Relaxed point defects in As2GaIn (P-4m2)

Each is one defect in a periodic cell, named by the atoms that it adds and removes. Nearby atoms may have rearranged, and its site needn't be the most stable one. Unless it was free, the lattice is the bulk crystal's, which may come from another functional.

One Ga vacancy (As32Ga15In16, net moment 1.5 μB), relaxed in r2SCAN+rVV10:
63
Lattice="8.2698 8.2698 0 0 16.5396 0 16.5396 16.5396 11.8033" pbc="T T T"
As 4.124 8.282 0.021
As 4.124 12.392 0.021
As 8.27 16.548 0.008
As 4.145 16.552 0.021
As 4.145 20.662 0.021
As 8.27 20.666 0.008
As 8.27 8.294 0.08
As 8.27 12.38 0.08
Ga 4.135 6.202 1.374
Ga 4.179 10.337 1.448
Ga 4.135 14.472 1.374
Ga 8.27 14.467 1.371
Ga 4.09 18.607 1.448
Ga 8.27 18.607 1.391
Ga 8.27 22.747 1.371
As 6.398 10.337 2.474
As 10.141 10.337 2.474
As 6.201 6.217 2.739
As 6.201 14.458 2.739
As 10.338 14.458 2.739
As 6.205 18.607 2.749
As 10.335 18.607 2.749
As 10.338 22.756 2.739
In 6.208 8.395 4.223
In 6.208 12.279 4.223
In 10.331 12.279 4.223
In 10.331 24.935 4.223
In 6.193 16.526 4.338
In 10.347 16.526 4.338
In 6.193 20.688 4.338
In 10.347 20.688 4.338
As 8.27 8.29 5.851
As 8.27 12.384 5.851
As 12.37 12.398 5.893
As 12.44 16.547 5.893
As 12.44 20.667 5.893
As 12.37 24.817 5.893
As 16.54 24.797 5.919
As 16.54 28.956 5.919
In 12.405 14.472 7.485
In 12.417 18.607 7.492
In 16.54 18.607 7.468
In 12.405 22.742 7.485
In 16.54 22.701 7.472
In 12.392 26.877 7.492
In 16.54 26.877 7.489
In 16.54 31.053 7.472
As 14.482 14.488 9.092
As 14.484 18.607 9.099
As 18.595 18.607 9.099
As 14.482 22.727 9.092
As 18.597 22.727 9.092
As 14.47 26.877 9.087
As 18.609 26.877 9.087
As 18.597 31.027 9.092
Ga 18.611 24.802 10.444
Ga 18.611 28.952 10.444
Ga 22.738 33.072 10.444
Ga 22.738 37.221 10.444
Ga 18.593 20.656 10.49
Ga 22.756 24.828 10.49
Ga 22.756 28.926 10.49
Ga 18.593 33.098 10.49
